Relaxed structures: P4/nmm Bi2OS2(001) on I4/mmm Sr2TiO4(001)

5 cells of Bi2OS2(001) on 5 of Sr2TiO4(001), with [1-20] along [2-10]; the film is strained by −1.8% and −1.8% in the plane and +1.7% along its normal. The learned potential PET-MAD placed the film on the substrate, for up to three pairs of terminations. DFT then relaxed up to 6 Å on each side of the interface, with the rest of the substrate held and the rest of the film rigid, and the same atoms of each slab alone.

The interface (40 Bi, 80 O, 40 S, 30 Sr and 15 Ti atoms), relaxed in r2SCAN+rVV10:
205
Lattice="3.8813 7.7626 0 -7.7626 3.8813 0 0 0 60.48" pbc="T T F"
O -3.888 3.88 7.823
O -0.007 3.88 7.823
O -3.888 7.762 7.823
O -0.007 7.762 7.823
O 3.874 7.762 7.823
Sr -1.936 1.946 7.99
Sr -5.817 5.828 7.99
Sr -1.936 5.828 7.99
Sr 1.946 5.828 7.99
Sr -1.936 9.709 7.99
Ti 0.002 0.004 9.763
O -3.884 1.941 9.775
O -0.003 1.942 9.775
O -5.825 3.882 9.777
Ti -3.879 3.885 9.763
O -1.944 3.882 9.777
Ti 0.002 3.885 9.763
O 1.937 3.883 9.777
O -3.884 5.823 9.775
O -0.003 5.823 9.775
Ti -3.879 7.767 9.763
O -1.944 7.764 9.777
Ti 0.002 7.767 9.763
O 1.937 7.764 9.777
O -3.884 9.704 9.775
Sr -1.939 1.944 11.622
Sr -5.82 5.825 11.622
Sr -1.939 5.825 11.622
Sr 1.942 5.825 11.622
Sr -1.939 9.706 11.622
O -3.886 3.882 11.776
O -0.005 3.882 11.776
O -3.886 7.764 11.776
O -0.005 7.763 11.776
O 3.876 7.763 11.776
O -1.941 1.941 14.089
O -5.822 5.822 14.089
O -1.941 5.822 14.089
O 1.941 5.822 14.089
O -1.941 9.703 14.089
Sr 0 0 14.248
Sr -3.881 3.881 14.248
Sr 0 3.881 14.248
Sr -3.881 7.763 14.248
Sr 0 7.763 14.248
O -3.881 1.941 16.079
Ti -1.941 1.941 16.079
O 0 1.941 16.079
O -5.822 3.881 16.079
O -1.941 3.881 16.079
O 1.941 3.881 16.079
Ti -5.822 5.822 16.079
O -3.881 5.822 16.079
Ti -1.941 5.822 16.079
O 0 5.822 16.079
Ti 1.941 5.822 16.079
O -1.941 7.763 16.079
O 1.941 7.763 16.079
O -3.881 9.703 16.079
Ti -1.941 9.703 16.079
Sr 0 0 17.91
Sr -3.881 3.881 17.91
Sr 0 3.881 17.91
Sr -3.881 7.763 17.91
Sr 0 7.763 17.91
O -1.941 1.941 18.069
O -5.822 5.822 18.069
O -1.941 5.822 18.069
O 1.941 5.822 18.069
O -1.941 9.703 18.069
O -3.908 3.939 20.364
O 0.063 3.905 20.37
O -0.052 7.73 20.363
O -3.887 7.764 20.374
O -3.854 11.585 20.369
Sr -1.935 1.938 20.539
Sr -5.874 5.762 20.535
Sr -1.878 5.767 20.534
Sr 1.884 5.875 20.534
Sr -1.886 9.763 20.533
Ti -3.878 7.76 22.186
O 0.011 1.94 22.33
O -1.938 3.886 22.32
O 1.945 7.753 22.324
O -0.003 9.701 22.311
Ti 0 0.011 22.427
O -5.821 3.879 22.393
Ti -3.873 3.866 22.42
Ti -0.011 3.877 22.427
O 0.006 5.821 22.394
Ti 0.015 7.768 22.419
O -3.878 5.865 22.478
O -5.772 7.758 22.496
O -1.984 7.761 22.471
O -3.881 9.653 22.49
Sr -1.936 1.938 24.228
Sr -5.772 5.825 24.245
Sr 1.942 5.783 24.239
Sr -1.945 5.867 24.247
Sr -1.975 9.697 24.244
O -0.025 0.077 24.297
O -3.857 3.788 24.287
O -0.088 3.862 24.297
O 0.081 7.798 24.288
O -3.835 7.719 24.986
S -1.861 1.875 27.342
S 1.233 4.244 27.262
S -4.227 4.976 27.286
S -1.076 7.263 27.282
Bi -3.813 7.709 27.261
S -3.366 10.429 27.262
Bi -1.488 4.603 27.78
Bi -6.901 5.383 27.781
Bi 1.643 6.922 27.778
Bi -0.701 10.015 27.776
S -1.467 4.578 30.236
S -6.919 5.368 30.234
S 1.635 6.936 30.23
S -3.802 7.703 30.166
S -0.679 10.028 30.231
Bi -1.856 1.876 31.608
Bi 1.249 4.204 31.608
Bi -4.185 4.981 31.608
Bi -1.08 7.309 31.608
Bi -3.409 10.414 31.608
O -0.304 3.041 32.887
O -3.022 3.427 32.886
O -5.738 3.817 32.887
O 0.083 5.756 32.886
O -2.633 6.146 32.887
O -5.351 6.532 32.886
O 3.188 8.084 32.886
O 0.472 8.474 32.887
O -2.246 8.861 32.886
O -4.962 9.251 32.887
Bi -1.464 4.593 34.165
Bi -6.898 5.37 34.165
Bi 1.641 6.922 34.165
Bi -3.793 7.699 34.165
Bi -0.688 10.027 34.165
S -1.856 1.875 35.553
S 1.249 4.204 35.553
S -4.185 4.981 35.553
S -1.08 7.309 35.553
S -3.409 10.414 35.553
Bi -1.855 1.877 38.065
Bi 1.25 4.206 38.065
Bi -4.184 4.982 38.065
Bi -1.079 7.311 38.065
Bi -3.407 10.416 38.065
S -1.466 4.595 38.503
S -6.899 5.371 38.503
S 1.639 6.923 38.503
S -3.794 7.7 38.503
S -0.689 10.028 38.503
S -1.857 1.875 41.422
S 1.248 4.204 41.422
S -4.186 4.98 41.422
S -1.081 7.309 41.422
S -3.41 10.414 41.422
Bi -1.471 4.588 41.861
Bi -6.905 5.364 41.861
Bi 1.634 6.917 41.861
Bi -3.8 7.693 41.861
Bi -0.695 10.022 41.861
S -1.469 4.592 44.373
S -6.903 5.368 44.373
S 1.636 6.921 44.373
S -3.797 7.697 44.373
S -0.693 10.026 44.373
Bi -1.856 1.876 45.762
Bi 1.249 4.204 45.762
Bi -4.185 4.981 45.762
Bi -1.08 7.309 45.762
Bi -3.409 10.414 45.762
O -0.304 3.041 47.042
O -3.022 3.427 47.041
O -5.738 3.817 47.042
O 0.083 5.756 47.041
O -2.633 6.146 47.042
O -5.351 6.532 47.041
O 3.188 8.084 47.041
O 0.472 8.474 47.042
O -2.246 8.861 47.041
O -4.962 9.251 47.042
Bi -1.464 4.593 48.319
Bi -6.898 5.37 48.319
Bi 1.641 6.922 48.319
Bi -3.793 7.699 48.319
Bi -0.688 10.027 48.319
S -1.855 1.877 49.689
S 1.25 4.206 49.689
S -4.184 4.982 49.689
S -1.079 7.311 49.689
S -3.408 10.416 49.689
Bi -1.863 1.879 52.185
Bi 1.242 4.208 52.185
Bi -4.192 4.984 52.185
Bi -1.087 7.313 52.185
Bi -3.416 10.418 52.185
S -1.465 4.597 52.618
S -6.899 5.373 52.618
S 1.64 6.926 52.618
S -3.794 7.702 52.618
S -0.689 10.031 52.618

The strained slab of P4/nmm Bi2OS2(001) alone (40 Bi, 20 O and 40 S atoms), relaxed in r2SCAN+rVV10:
100
Lattice="3.8813 7.7626 0 -7.7626 3.8813 0 0 0 38.4" pbc="T T F"
S -1.84 1.866 6.549
S 1.265 4.195 6.549
S -4.169 4.972 6.549
S -1.063 7.3 6.549
S -3.392 10.405 6.549
Bi -1.456 4.583 6.973
Bi -6.89 5.359 6.973
Bi 1.649 6.912 6.973
Bi -3.785 7.688 6.973
Bi -0.68 10.017 6.973
S -1.456 4.582 9.465
S -6.89 5.358 9.465
S 1.649 6.91 9.465
S -3.785 7.686 9.465
S -0.68 10.015 9.465
Bi -1.845 1.864 10.844
Bi 1.26 4.193 10.844
Bi -4.173 4.969 10.844
Bi -1.068 7.298 10.844
Bi -3.397 10.403 10.844
O -0.293 3.029 12.123
O -3.01 3.415 12.122
O -5.727 3.805 12.123
O 0.095 5.744 12.122
O -2.621 6.134 12.123
O -5.339 6.52 12.122
O 3.2 8.073 12.122
O 0.483 8.463 12.123
O -2.234 8.849 12.122
O -4.95 9.239 12.123
Bi -1.452 4.582 13.4
Bi -6.886 5.358 13.4
Bi 1.653 6.911 13.4
Bi -3.781 7.687 13.4
Bi -0.676 10.016 13.4
S -1.844 1.864 14.789
S 1.261 4.193 14.789
S -4.173 4.969 14.789
S -1.068 7.298 14.789
S -3.397 10.403 14.789
Bi -1.843 1.866 17.3
Bi 1.262 4.195 17.3
Bi -4.172 4.971 17.3
Bi -1.067 7.3 17.3
Bi -3.396 10.405 17.3
S -1.454 4.583 17.738
S -6.888 5.359 17.738
S 1.651 6.912 17.738
S -3.783 7.688 17.738
S -0.678 10.017 17.738
S -1.845 1.864 20.658
S 1.26 4.193 20.658
S -4.174 4.969 20.658
S -1.069 7.298 20.658
S -3.398 10.403 20.658
Bi -1.459 4.577 21.097
Bi -6.893 5.353 21.097
Bi 1.646 6.905 21.097
Bi -3.788 7.682 21.097
Bi -0.683 10.01 21.097
S -1.457 4.581 23.609
S -6.891 5.357 23.609
S 1.648 6.909 23.609
S -3.786 7.686 23.609
S -0.681 10.014 23.609
Bi -1.845 1.864 24.998
Bi 1.26 4.193 24.998
Bi -4.173 4.969 24.998
Bi -1.068 7.298 24.998
Bi -3.397 10.403 24.998
O -0.293 3.029 26.277
O -3.01 3.415 26.277
O -5.727 3.805 26.277
O 0.095 5.744 26.277
O -2.621 6.134 26.277
O -5.339 6.52 26.277
O 3.2 8.073 26.277
O 0.483 8.463 26.277
O -2.234 8.849 26.277
O -4.95 9.239 26.277
Bi -1.452 4.582 27.555
Bi -6.886 5.358 27.555
Bi 1.653 6.911 27.555
Bi -3.781 7.687 27.555
Bi -0.676 10.016 27.555
S -1.844 1.866 28.925
S 1.261 4.194 28.925
S -4.173 4.971 28.925
S -1.067 7.299 28.925
S -3.396 10.405 28.925
Bi -1.851 1.867 31.421
Bi 1.254 4.196 31.421
Bi -4.18 4.973 31.421
Bi -1.075 7.301 31.421
Bi -3.404 10.406 31.421
S -1.453 4.585 31.854
S -6.887 5.362 31.854
S 1.652 6.914 31.854
S -3.782 7.69 31.854
S -0.677 10.019 31.854
